Relaxed point defects in PtN2 (Pa-3)

Each is one defect in a periodic cell, named by the atoms that it adds and removes. Nearby atoms may have rearranged, and its site needn't be the most stable one. Unless it was free, the lattice is the bulk crystal's, which may come from another functional.

Cr in place of one Pt atom (CrN64Pt31, charge -1, atomic moments summing to 2.6 μB), loosely relaxed in r2SCAN:
96
Lattice="9.6409 0 0 0 9.6409 0 0 0 9.6409" pbc="T T T"
N 4.41 1.997 0.405
N 9.235 1.98 0.403
N 2.82 4.412 0.407
N 7.643 4.409 0.407
N 4.412 6.821 0.407
N 9.24 6.825 0.4
N 2.813 9.238 0.399
N 7.658 9.233 0.405
N 1.997 1.997 1.993
N 6.822 1.998 1.995
N 0.408 4.409 1.995
N 5.231 4.41 1.997
N 1.997 6.823 1.996
N 6.824 6.823 1.997
N 0.407 9.233 1.976
N 5.232 9.232 1.996
Pt 0 2.404 2.399
Pt 4.822 2.406 2.405
Pt 2.408 4.822 2.405
Pt 7.233 4.819 2.406
Pt 0.003 7.239 2.4
Pt 4.823 7.232 2.406
Pt 2.401 9.638 2.402
Pt 7.236 9.639 2.399
N 4.413 0.408 2.816
N 9.238 0.401 2.81
N 2.819 2.817 2.814
N 7.644 2.816 2.815
N 4.411 5.23 2.817
N 9.232 5.228 2.816
N 2.821 7.641 2.815
N 7.646 7.643 2.816
N 2 0.407 4.404
N 6.824 0.408 4.407
N 0.409 2.819 4.409
N 5.231 2.82 4.408
N 2.001 5.229 4.406
N 6.824 5.229 4.406
N 0.409 7.643 4.405
N 5.23 7.643 4.409
Pt 0.001 0.001 4.818
Pt 4.821 0 4.818
Pt 2.408 2.407 4.819
Pt 7.232 2.408 4.819
Pt 0.002 4.82 4.817
Pt 4.822 4.821 4.819
Pt 2.409 7.231 4.818
Pt 7.232 7.232 4.818
N 4.412 1.998 5.227
N 9.233 1.997 5.227
N 2.82 4.41 5.229
N 7.643 4.411 5.228
N 4.412 6.821 5.228
N 9.233 6.821 5.225
N 2.819 9.231 5.228
N 7.643 9.233 5.231
N 1.997 1.999 6.82
N 6.823 1.999 6.822
N 0.411 4.412 6.819
N 5.231 4.411 6.82
N 1.999 6.825 6.821
N 6.824 6.824 6.821
N 0.404 9.238 6.824
N 5.229 9.232 6.819
Pt 2.405 0.002 7.236
Pt 7.239 0.001 7.234
Pt 4.821 2.408 7.229
Pt 9.639 2.402 7.231
Pt 2.41 4.823 7.229
Pt 7.234 4.82 7.229
Pt 0.002 7.236 7.235
Pt 4.821 7.232 7.23
N 4.41 0.408 7.64
N 2.819 2.819 7.639
N 7.646 2.818 7.64
N 4.412 5.23 7.64
N 9.234 5.231 7.639
N 2.821 7.644 7.641
N 7.647 7.644 7.642
N 9.234 0.408 7.657
N 1.983 0.407 9.23
N 6.827 0.402 9.236
N 0.402 2.814 9.234
N 5.229 2.82 9.23
N 2 5.231 9.228
N 6.823 5.227 9.228
N 5.232 7.643 9.231
N 0.407 7.659 9.231
Pt 4.821 0 9.639
Pt 2.407 2.402 9.637
Pt 7.239 2.404 9.64
Pt 0.001 4.82 9.637
Pt 4.821 4.821 9.639
Pt 2.403 7.235 9.636
Pt 7.236 7.237 9.639
Cr 0 9.64 9.637

Cr in place of one Pt atom (CrN64Pt31, charge +1, atomic moments summing to 0.9 μB), loosely relaxed in r2SCAN:
96
Lattice="9.6409 0 0 0 9.6409 0 0 0 9.6409" pbc="T T T"
N 4.404 1.995 0.399
N 9.23 1.982 0.396
N 2.815 4.408 0.405
N 7.634 4.404 0.403
N 4.407 6.819 0.403
N 9.231 6.826 0.395
N 2.805 9.236 0.395
N 7.65 9.226 0.398
N 1.997 1.998 1.991
N 6.82 1.994 1.99
N 0.401 4.413 1.99
N 5.224 4.409 1.998
N 1.995 6.82 1.994
N 6.819 6.819 1.993
N 0.398 9.231 1.987
N 5.217 9.23 1.99
Pt -0.001 2.406 2.397
Pt 4.814 2.403 2.4
Pt 2.405 4.815 2.405
Pt 7.227 4.817 2.401
Pt 4.819 7.226 2.406
Pt 9.635 7.224 2.399
Pt 2.405 9.637 2.399
Pt 7.224 9.63 2.398
N 4.417 0.4 2.818
N 9.239 0.388 2.796
N 2.815 2.81 2.815
N 7.638 2.808 2.813
N 4.408 5.222 2.81
N 9.231 5.212 2.818
N 2.813 7.635 2.815
N 7.636 7.631 2.815
N 1.998 0.404 4.406
N 6.822 0.403 4.407
N 0.406 2.814 4.408
N 5.227 2.814 4.407
N 1.999 5.225 4.405
N 6.821 5.226 4.405
N 0.404 7.635 4.407
N 5.227 7.636 4.409
Pt 2.405 2.403 4.816
Pt 7.228 2.404 4.816
Pt 4.818 4.817 4.816
Pt 9.639 4.817 4.815
Pt 2.405 7.227 4.816
Pt 7.227 7.227 4.815
Pt 4.815 9.635 4.817
Pt 9.637 9.635 4.816
N 4.406 1.997 5.222
N 9.229 1.995 5.223
N 2.814 4.405 5.225
N 7.636 4.407 5.224
N 4.406 6.819 5.224
N 9.227 6.817 5.221
N 2.812 9.226 5.226
N 7.636 9.225 5.227
N 1.998 2.002 6.817
N 6.821 1.998 6.818
N 0.4 4.416 6.813
N 5.223 4.41 6.821
N 1.995 6.825 6.818
N 6.819 6.821 6.817
N 0.396 9.241 6.836
N 5.218 9.233 6.814
Pt 2.405 0.004 7.232
Pt -0.001 2.404 7.231
Pt 4.815 2.404 7.226
Pt 2.405 4.817 7.227
Pt 7.228 4.817 7.225
Pt 4.817 7.228 7.229
Pt 9.633 7.226 7.23
Pt 7.227 9.635 7.232
N 4.411 0.398 7.641
N 9.229 0.401 7.642
N 2.815 2.814 7.639
N 7.639 2.813 7.639
N 4.41 5.222 7.635
N 9.234 5.222 7.641
N 2.813 7.638 7.641
N 7.636 7.634 7.64
N 1.979 0.405 9.232
N 6.825 0.396 9.235
N 0.401 2.806 9.236
N 5.226 2.815 9.228
N 1.999 5.227 9.228
N 6.819 5.223 9.226
N 5.228 7.638 9.231
N 0.402 7.651 9.235
Pt 2.404 2.4 9.636
Pt 7.234 2.4 9.636
Pt 4.817 4.817 9.637
Pt 9.636 4.815 9.634
Pt 2.397 7.23 9.636
Pt 7.228 7.231 9.635
Pt 4.816 9.638 9.636
Cr 9.635 9.637 9.634

Mn in place of one Pt atom (MnN64Pt31, charge +3, atomic moments summing to 3.8 μB), loosely relaxed in r2SCAN:
96
Lattice="9.6409 0 0 0 9.6409 0 0 0 9.6409" pbc="T T T"
N 4.411 1.997 0.405
N 9.238 1.994 0.395
N 2.822 4.409 0.407
N 7.636 4.409 0.403
N 4.408 6.82 0.403
N 9.234 6.846 0.396
N 2.8 9.238 0.403
N 7.653 9.234 0.396
N 2.006 2.004 1.996
N 6.823 2 1.995
N 0.408 4.408 2.001
N 5.229 4.416 2.009
N 2 6.822 1.996
N 6.82 6.821 1.994
N 0.402 9.228 1.993
N 5.222 9.24 2.003
Pt 2.411 0.002 2.406
Pt 0.008 2.407 2.409
Pt 4.819 2.41 2.41
Pt 2.41 4.821 2.41
Pt 7.239 4.82 2.407
Pt 4.819 7.236 2.409
Pt 9.64 7.232 2.403
Pt 7.237 9.637 2.406
N 4.417 0.408 2.815
N 9.242 0.401 2.783
N 2.818 2.816 2.816
N 7.64 2.813 2.814
N 4.417 5.23 2.807
N 9.244 5.225 2.811
N 2.815 7.636 2.816
N 7.637 7.632 2.814
N 2.004 0.413 4.411
N 6.827 0.412 4.407
N 0.414 2.823 4.412
N 5.235 2.811 4.414
N 2.005 5.231 4.41
N 6.828 5.235 4.408
N 0.408 7.641 4.412
N 5.23 7.631 4.413
Pt 9.638 -0.001 4.814
Pt 2.414 2.412 4.819
Pt 7.239 2.41 4.821
Pt 4.825 4.821 4.823
Pt 9.638 4.823 4.817
Pt 2.409 7.235 4.82
Pt 7.233 7.234 4.819
Pt 4.822 9.637 4.819
N 4.414 2.007 5.222
N 9.237 2.002 5.221
N 2.815 4.412 5.226
N 7.635 4.413 5.224
N 4.41 6.828 5.223
N 9.231 6.822 5.222
N 2.813 9.235 5.226
N 7.634 9.233 5.223
N 1.999 2.002 6.818
N 6.822 1.999 6.817
N 0.405 4.419 6.82
N 5.23 4.407 6.833
N 1.997 6.822 6.819
N 6.82 6.821 6.814
N 0.4 9.242 6.845
N 5.224 9.229 6.823
Pt 2.408 -0.001 7.234
Pt 4.823 2.407 7.231
Pt 9.639 2.413 7.233
Pt 2.414 4.819 7.236
Pt 7.235 4.821 7.227
Pt 4.823 7.23 7.232
Pt 9.633 7.235 7.231
Pt 7.229 9.636 7.229
N 4.419 0.404 7.633
N 9.235 0.406 7.635
N 2.818 2.814 7.635
N 7.637 2.815 7.635
N 4.418 5.225 7.628
N 9.24 5.229 7.629
N 2.816 7.635 7.636
N 7.634 7.633 7.633
N 1.989 0.408 9.241
N 6.84 0.403 9.232
N 0.409 2.794 9.238
N 5.229 2.818 9.237
N 2.011 5.229 9.237
N 6.826 5.229 9.23
N 0.405 7.648 9.24
N 5.228 7.638 9.236
Mn 0.005 0.006 9.636
Pt 2.413 2.409 9.639
Pt 7.235 2.405 9.634
Pt 0.003 4.822 9.634
Pt 4.825 4.821 9.639
Pt 2.407 7.236 9.639
Pt 7.233 7.233 9.633
Pt 4.82 9.637 9.637

Mn in place of one Pt atom (MnN64Pt31, charge +1, atomic moments summing to 3.8 μB), relaxed in r2SCAN:
96
Lattice="9.6409 0 0 0 9.6409 0 0 0 9.6409" pbc="T T T"
N 4.411 2 0.406
N 9.238 1.977 0.399
N 2.82 4.408 0.405
N 7.64 4.411 0.406
N 4.411 6.822 0.404
N 9.234 6.833 0.399
N 2.803 9.236 0.402
N 7.66 9.235 0.403
N 2.002 2.003 1.997
N 6.822 2 1.998
N 0.408 4.412 1.996
N 5.233 4.41 2.008
N 2 6.823 1.997
N 6.822 6.823 1.997
N 0.405 9.235 1.985
N 5.226 9.234 1.997
Pt 2.41 0.004 2.402
Pt 0.005 2.408 2.407
Pt 4.819 2.407 2.406
Pt 2.409 4.818 2.408
Pt 7.235 4.823 2.405
Pt 4.824 7.234 2.409
Pt 9.638 7.23 2.399
Pt 7.232 9.638 2.407
N 4.414 0.407 2.819
N 9.234 0.407 2.786
N 2.822 2.818 2.818
N 7.643 2.818 2.817
N 4.411 5.231 2.807
N 9.235 5.229 2.819
N 2.82 7.641 2.816
N 7.642 7.638 2.817
N 2.002 0.411 4.407
N 6.823 0.407 4.408
N 0.411 2.821 4.409
N 5.231 2.82 4.41
N 2.003 5.23 4.407
N 6.824 5.23 4.407
N 0.409 7.64 4.409
N 5.232 7.641 4.41
Pt 0.001 0 4.818
Pt 4.821 0 4.818
Pt 2.409 2.41 4.818
Pt 7.232 2.408 4.819
Pt 0.002 4.821 4.818
Pt 4.822 4.822 4.819
Pt 2.41 7.231 4.818
Pt 7.231 7.23 4.818
N 4.411 2 5.226
N 9.233 2.001 5.224
N 2.82 4.41 5.227
N 7.64 4.41 5.227
N 4.412 6.823 5.225
N 9.232 6.82 5.224
N 2.819 9.233 5.228
N 7.64 9.229 5.228
N 2.001 2.003 6.819
N 6.823 2 6.821
N 0.407 4.412 6.816
N 5.232 4.41 6.83
N 2 6.823 6.819
N 6.822 6.823 6.818
N 0.408 9.233 6.847
N 5.228 9.233 6.817
Pt 2.409 0.004 7.228
Pt 0.005 2.41 7.233
Pt 4.819 2.407 7.227
Pt 2.409 4.819 7.23
Pt 7.234 4.823 7.226
Pt 4.825 7.232 7.229
Pt 9.638 7.231 7.227
Pt 7.231 9.637 7.233
N 4.414 0.408 7.64
N 9.238 0.406 7.648
N 2.82 2.818 7.639
N 7.643 2.819 7.639
N 4.41 5.231 7.629
N 9.236 5.227 7.637
N 2.821 7.641 7.637
N 7.641 7.638 7.638
N 1.98 0.405 9.232
N 6.837 0.404 9.233
N 0.408 2.803 9.234
N 5.231 2.819 9.233
N 2.003 5.228 9.228
N 6.823 5.231 9.229
N 5.231 7.641 9.231
N 0.405 7.659 9.235
Pt 4.821 0 9.639
Pt 2.408 2.407 9.639
Pt 7.234 2.404 9.638
Pt 0.001 4.819 9.637
Pt 4.822 4.821 9.639
Pt 2.408 7.234 9.638
Pt 7.235 7.232 9.638
Mn 9.64 9.637 9.636

Mn in place of one Pt atom (MnN64Pt31, charge -1, atomic moments summing to 1.9 μB), relaxed in r2SCAN:
96
Lattice="9.6409 0 0 0 9.6409 0 0 0 9.6409" pbc="T T T"
Pt 7.244 2.401 -0.001
Pt 7.237 7.239 0
N 9.244 1.949 0.396
N 4.412 1.997 0.405
N 2.819 4.414 0.405
N 7.645 4.406 0.407
N 4.41 6.822 0.405
N 9.238 6.832 0.4
N 2.805 9.239 0.4
N 7.679 9.234 0.4
N 1.997 1.996 1.992
N 6.824 1.995 1.995
N 0.409 4.408 1.994
N 5.231 4.409 1.997
N 1.997 6.823 1.995
N 6.825 6.823 1.997
N 0.403 9.236 1.957
N 5.232 9.23 1.996
Pt 0 2.4 2.395
Pt 4.822 2.407 2.404
Pt 2.408 4.821 2.403
Pt 7.234 4.819 2.404
Pt 0.003 7.239 2.399
Pt 4.822 7.231 2.406
Pt 2.402 9.639 2.399
Pt 7.239 9.638 2.396
N 4.412 0.407 2.817
N 9.238 0.402 2.802
N 2.819 2.816 2.813
N 7.645 2.815 2.813
N 4.411 5.229 2.816
N 9.233 5.229 2.815
N 2.819 7.641 2.814
N 7.647 7.642 2.816
N 1.999 0.407 4.405
N 6.824 0.408 4.405
N 0.408 2.819 4.407
N 5.231 2.82 4.407
N 2.001 5.229 4.405
N 6.824 5.229 4.405
N 0.409 7.643 4.406
N 5.231 7.643 4.409
Pt 0.001 0 4.817
Pt 4.822 0 4.819
Pt 2.406 2.407 4.819
Pt 7.234 2.408 4.818
Pt 0.001 4.82 4.818
Pt 4.823 4.821 4.819
Pt 2.408 7.232 4.819
Pt 7.234 7.232 4.818
N 4.411 1.998 5.226
N 9.233 1.997 5.227
N 2.819 4.411 5.228
N 7.643 4.411 5.228
N 4.411 6.821 5.228
N 9.234 6.821 5.226
N 2.819 9.232 5.23
N 7.643 9.233 5.231
N 1.996 1.999 6.82
N 6.824 2 6.822
N 0.41 4.412 6.82
N 5.231 4.411 6.821
N 1.998 6.826 6.823
N 6.824 6.825 6.823
N 0.403 9.238 6.833
N 5.229 9.233 6.82
Pt 2.402 0.003 7.238
Pt 7.239 0.001 7.236
Pt 4.821 2.409 7.229
Pt 9.64 2.401 7.234
Pt 2.409 4.821 7.229
Pt 7.235 4.82 7.23
Pt 0.002 7.239 7.239
Pt 4.821 7.233 7.23
N 4.409 0.41 7.641
N 2.819 2.818 7.639
N 7.646 2.818 7.641
N 4.411 5.232 7.64
N 9.234 5.232 7.64
N 2.819 7.645 7.642
N 7.646 7.644 7.643
N 9.238 0.404 7.677
N 1.962 0.405 9.235
N 6.836 0.401 9.236
N 0.405 2.807 9.233
N 5.232 2.819 9.231
N 1.998 5.233 9.227
N 6.824 5.226 9.229
N 5.23 7.643 9.23
N 0.399 7.69 9.237
Pt 4.821 -0.001 9.639
Pt 2.406 2.4 9.635
Pt 0.002 4.82 9.638
Pt 4.821 4.821 9.639
Pt 2.399 7.239 9.637
Mn 0 9.639 9.637

Mn in place of one Pt atom (MnN64Pt31, charge -3, atomic moments summing to 1.9 μB), loosely relaxed in r2SCAN:
96
Lattice="9.6409 0 0 0 9.6409 0 0 0 9.6409" pbc="T T T"
Pt 7.246 2.401 -0.001
Pt 4.823 4.82 0
Pt 7.245 7.251 0.001
N 9.238 1.932 0.396
N 4.407 1.996 0.403
N 2.819 4.413 0.401
N 7.643 4.409 0.406
N 4.416 6.822 0.408
N 9.245 6.839 0.397
N 2.803 9.239 0.394
N 7.702 9.247 0.402
N 0.398 9.239 1.939
N 1.992 1.992 1.99
N 6.821 1.995 1.993
N 0.406 4.406 1.99
N 5.23 4.411 1.998
N 1.995 6.82 1.992
N 6.826 6.824 1.996
N 5.234 9.237 1.994
Pt 4.819 2.408 2.401
Pt 9.636 2.4 2.391
Pt 2.406 4.819 2.398
Pt 7.235 4.821 2.404
Pt 0.001 7.247 2.393
Pt 4.827 7.239 2.407
Pt 2.395 9.634 2.393
Pt 7.239 9.64 2.395
N 4.412 0.408 2.815
N 9.239 0.4 2.803
N 2.813 2.813 2.809
N 7.64 2.813 2.812
N 4.409 5.232 2.815
N 9.236 5.23 2.81
N 2.816 7.638 2.808
N 7.643 7.644 2.814
N 1.996 0.406 4.4
N 6.821 0.412 4.41
N 0.405 2.818 4.411
N 5.228 2.819 4.407
N 2.002 5.228 4.406
N 6.827 5.234 4.407
N 0.412 7.642 4.402
N 5.231 7.64 4.412
Pt 2.406 2.407 4.819
Pt 7.236 2.412 4.822
Pt 0.002 4.82 4.815
Pt 4.827 4.823 4.823
Pt 2.411 7.235 4.819
Pt 7.238 7.239 4.821
Pt -0.001 9.638 4.819
Pt 4.821 9.639 4.819
N 4.411 2 5.226
N 9.233 1.996 5.23
N 2.819 4.412 5.225
N 7.642 4.417 5.226
N 4.414 6.823 5.231
N 9.239 6.822 5.222
N 2.818 9.234 5.222
N 7.642 9.24 5.233
N 1.996 1.992 6.82
N 6.824 1.997 6.825
N 0.413 4.41 6.82
N 5.236 4.408 6.825
N 1.997 6.823 6.821
N 6.826 6.824 6.825
N 0.402 9.241 6.832
N 5.228 9.234 6.823
Pt 7.247 0 7.244
Pt 4.82 2.405 7.234
Pt 9.637 2.395 7.24
Pt 2.416 4.819 7.234
Pt 7.241 4.821 7.235
Pt 0.002 7.243 7.243
Pt 4.825 7.233 7.238
Pt 2.402 9.637 7.24
N 4.405 0.405 7.642
N 2.814 2.813 7.636
N 7.644 2.817 7.641
N 4.416 5.23 7.642
N 9.242 5.233 7.641
N 2.819 7.64 7.64
N 7.648 7.645 7.643
N 9.243 0.402 7.695
N 1.938 0.395 9.232
N 6.837 0.403 9.24
N 0.397 2.801 9.238
N 5.224 2.816 9.232
N 2 5.231 9.229
N 6.825 5.227 9.232
N 5.234 7.641 9.237
N 0.405 7.705 9.238
Pt 2.401 2.391 9.633
Pt 0 4.822 9.636
Pt 2.397 7.24 9.635
Mn 0 9.639 9.637
Pt 4.821 9.639 9.637

Mn in place of one Pt atom (MnN64Pt31, charge -2, atomic moments summing to 1 μB), relaxed in r2SCAN:
96
Lattice="9.6409 0 0 0 9.6409 0 0 0 9.6409" pbc="T T T"
Pt 7.245 2.4 0
Pt 7.243 7.246 0
N 9.239 1.936 0.395
N 4.409 1.996 0.403
N 2.818 4.413 0.406
N 7.645 4.407 0.408
N 4.415 6.823 0.406
N 9.243 6.84 0.399
N 2.802 9.238 0.397
N 7.701 9.243 0.402
N 0.398 9.236 1.943
N 1.992 1.991 1.989
N 6.823 1.995 1.993
N 0.407 4.406 1.993
N 5.231 4.409 1.995
N 1.996 6.822 1.992
N 6.827 6.826 1.997
N 5.234 9.231 1.993
Pt -0.001 2.397 2.394
Pt 4.822 2.404 2.403
Pt 2.405 4.82 2.403
Pt 7.234 4.82 2.405
Pt 0.005 7.244 2.397
Pt 4.824 7.232 2.405
Pt 2.394 9.637 2.397
Pt 7.24 9.638 2.394
N 4.414 0.406 2.813
N 9.238 0.4 2.803
N 2.816 2.813 2.809
N 7.645 2.814 2.813
N 4.411 5.229 2.814
N 9.233 5.227 2.814
N 2.819 7.641 2.81
N 7.648 7.646 2.815
N 1.999 0.405 4.403
N 6.824 0.408 4.411
N 0.407 2.818 4.411
N 5.229 2.819 4.407
N 1.999 5.228 4.406
N 6.825 5.23 4.408
N 0.41 7.644 4.405
N 5.231 7.644 4.409
Pt 0.001 0 4.818
Pt 4.821 0.001 4.817
Pt 2.405 2.405 4.817
Pt 7.233 2.406 4.819
Pt 0.001 4.82 4.818
Pt 4.821 4.821 4.817
Pt 2.409 7.233 4.815
Pt 7.236 7.234 4.818
N 4.41 1.997 5.226
N 9.232 1.996 5.23
N 2.818 4.409 5.229
N 7.643 4.411 5.23
N 4.412 6.822 5.228
N 9.235 6.822 5.224
N 2.819 9.231 5.226
N 7.645 9.234 5.233
N 1.995 1.996 6.82
N 6.825 2 6.825
N 0.409 4.412 6.821
N 5.23 4.411 6.82
N 1.998 6.828 6.822
N 6.827 6.829 6.826
N 0.405 9.24 6.832
N 5.228 9.233 6.82
Pt 2.402 0.004 7.241
Pt 7.247 0.004 7.239
Pt 4.82 2.408 7.232
Pt 9.638 2.395 7.238
Pt 2.407 4.823 7.231
Pt 7.234 4.821 7.233
Pt 0.003 7.242 7.242
Pt 4.821 7.235 7.233
N 4.408 0.409 7.641
N 2.816 2.816 7.638
N 7.647 2.819 7.643
N 4.411 5.231 7.639
N 9.235 5.233 7.642
N 2.82 7.647 7.642
N 7.652 7.65 7.645
N 9.245 0.403 7.692
N 1.941 0.396 9.234
N 6.84 0.401 9.239
N 0.4 2.8 9.236
N 5.227 2.819 9.23
N 1.998 5.233 9.228
N 6.824 5.226 9.231
N 5.234 7.646 9.232
N 0.404 7.703 9.24
Pt 4.821 0.001 9.638
Pt 2.4 2.393 9.634
Pt 0.001 4.82 9.638
Pt 4.82 4.822 9.637
Pt 2.397 7.24 9.634
Mn 0.001 9.64 9.638

Mn in place of one Pt atom (MnN64Pt31, atomic moments summing to 2.9 μB), relaxed in r2SCAN:
96
Lattice="9.6409 0 0 0 9.6409 0 0 0 9.6409" pbc="T T T"
N 4.405 2.003 0.407
N 9.23 1.981 0.401
N 2.814 4.416 0.407
N 7.635 4.415 0.408
N 4.404 6.825 0.405
N 9.229 6.839 0.402
N 2.798 9.242 0.403
N 7.656 9.241 0.405
N 1.993 2.006 1.998
N 6.814 2.003 1.999
N 0.403 4.416 1.997
N 5.225 4.415 1.998
N 1.993 6.827 1.996
N 6.816 6.826 1.998
N 0.397 9.24 1.971
N 5.223 9.236 1.997
Pt 2.4 0.005 2.402
Pt 7.229 0.004 2.405
Pt 4.814 2.414 2.407
Pt 9.635 2.411 2.404
Pt 2.403 4.825 2.406
Pt 7.225 4.825 2.407
Pt 4.815 7.236 2.407
Pt 9.635 7.238 2.402
N 4.404 0.413 2.818
N 9.229 0.41 2.8
N 2.815 2.824 2.817
N 7.636 2.822 2.816
N 4.405 5.235 2.817
N 9.226 5.235 2.818
N 2.814 7.646 2.815
N 7.637 7.644 2.817
N 1.994 0.414 4.406
N 6.815 0.412 4.407
N 0.402 2.826 4.407
N 5.224 2.826 4.408
N 1.995 5.235 4.406
N 6.816 5.234 4.407
N 0.403 7.647 4.407
N 5.224 7.646 4.408
Pt 4.814 0.005 4.818
Pt 9.635 0.005 4.818
Pt 2.403 2.414 4.819
Pt 7.225 2.413 4.819
Pt 4.815 4.826 4.818
Pt 9.635 4.825 4.818
Pt 2.403 7.236 4.818
Pt 7.224 7.235 4.818
N 4.405 2.004 5.227
N 9.226 2.003 5.227
N 2.813 4.416 5.229
N 7.635 4.414 5.229
N 4.404 6.825 5.227
N 9.226 6.825 5.227
N 2.813 9.238 5.229
N 7.635 9.236 5.23
N 1.991 2.007 6.82
N 6.815 2.005 6.821
N 0.403 4.416 6.818
N 5.223 4.416 6.819
N 1.992 6.829 6.819
N 6.814 6.826 6.819
N 0.398 9.241 6.835
N 5.223 9.236 6.818
Pt 2.399 0.007 7.231
Pt 7.227 0.004 7.234
Pt 4.814 2.414 7.229
Pt 9.634 2.412 7.232
Pt 2.403 4.826 7.228
Pt 7.224 4.826 7.229
Pt 4.815 7.235 7.228
Pt 9.634 7.24 7.23
N 4.405 0.414 7.639
N 2.813 2.825 7.639
N 7.636 2.824 7.64
N 4.404 5.235 7.639
N 9.225 5.235 7.638
N 2.814 7.648 7.637
N 7.635 7.645 7.639
N 9.23 0.41 7.664
N 1.971 0.41 9.231
N 6.829 0.409 9.232
N 0.399 2.812 9.233
N 5.224 2.825 9.231
N 1.993 5.235 9.227
N 6.814 5.234 9.229
N 5.223 7.647 9.229
N 0.398 7.669 9.233
Pt 4.814 0.005 9.639
Mn 9.633 0.004 9.638
Pt 2.4 2.412 9.639
Pt 7.227 2.408 9.639
Pt 4.814 4.825 9.639
Pt 9.635 4.825 9.638
Pt 2.4 7.241 9.638
Pt 7.228 7.237 9.639

Mn in place of one Pt atom (MnN64Pt31, charge +2, atomic moments summing to 1.2 μB), loosely relaxed in r2SCAN:
96
Lattice="9.6409 0 0 0 9.6409 0 0 0 9.6409" pbc="T T T"
N 4.406 1.996 0.403
N 9.231 1.981 0.392
N 2.816 4.407 0.404
N 7.632 4.407 0.406
N 4.406 6.817 0.402
N 9.229 6.837 0.399
N 2.795 9.236 0.4
N 7.651 9.23 0.394
N 1.998 1.999 1.994
N 6.818 1.995 1.992
N 0.404 4.417 1.995
N 5.226 4.406 2.002
N 1.998 6.82 1.995
N 6.818 6.819 1.993
N 0.396 9.235 1.988
N 5.216 9.227 1.995
Pt -0.001 2.402 2.402
Pt 4.813 2.403 2.405
Pt 2.408 4.815 2.407
Pt 7.227 4.816 2.406
Pt 4.818 7.224 2.409
Pt 9.637 7.223 2.403
Pt 2.408 9.639 2.401
Pt 7.232 9.634 2.4
N 4.418 0.401 2.816
N 9.24 0.392 2.794
N 2.814 2.811 2.815
N 7.636 2.807 2.812
N 4.408 5.222 2.808
N 9.23 5.214 2.818
N 2.813 7.635 2.816
N 7.635 7.63 2.814
N 2.001 0.405 4.408
N 6.821 0.399 4.405
N 0.408 2.816 4.408
N 5.226 2.812 4.409
N 1.999 5.226 4.405
N 6.819 5.226 4.407
N 0.408 7.634 4.412
N 5.229 7.634 4.409
Pt 2.408 2.406 4.816
Pt 7.227 2.402 4.815
Pt 4.815 4.815 4.813
Pt 9.639 4.817 4.815
Pt 2.408 7.225 4.816
Pt 7.229 7.223 4.814
Pt 4.814 9.631 4.813
Pt 9.639 9.635 4.817
N 4.406 1.995 5.224
N 9.229 1.996 5.222
N 2.812 4.406 5.225
N 7.635 4.405 5.226
N 4.408 6.818 5.222
N 9.229 6.815 5.223
N 2.814 9.227 5.227
N 7.636 9.222 5.225
N 1.995 2.002 6.814
N 6.818 1.998 6.817
N 0.394 4.411 6.814
N 5.219 4.412 6.82
N 1.996 6.822 6.816
N 6.817 6.819 6.815
N 0.401 9.233 6.838
N 5.223 9.236 6.812
Pt 2.399 0.002 7.226
Pt 4.815 2.402 7.229
Pt 9.639 2.407 7.235
Pt 2.402 4.818 7.225
Pt 7.228 4.815 7.227
Pt 4.815 7.23 7.225
Pt 9.632 7.234 7.226
Pt 7.225 9.633 7.233
N 4.408 0.393 7.635
N 9.23 0.402 7.64
N 2.812 2.813 7.636
N 7.634 2.812 7.637
N 4.414 5.218 7.632
N 9.237 5.228 7.635
N 2.813 7.635 7.636
N 7.634 7.63 7.635
N 1.977 0.404 9.233
N 6.832 0.401 9.228
N 0.403 2.803 9.233
N 5.227 2.815 9.231
N 1.999 5.227 9.228
N 6.818 5.225 9.228
N 5.227 7.636 9.229
N 0.398 7.658 9.238
Mn 9.634 -0.001 9.629
Pt 2.402 2.408 9.638
Pt 7.229 2.4 9.635
Pt 4.816 4.815 9.639
Pt 9.634 4.813 9.635
Pt 2.404 7.233 9.637
Pt 7.23 7.226 9.633
Pt 4.818 9.639 9.635
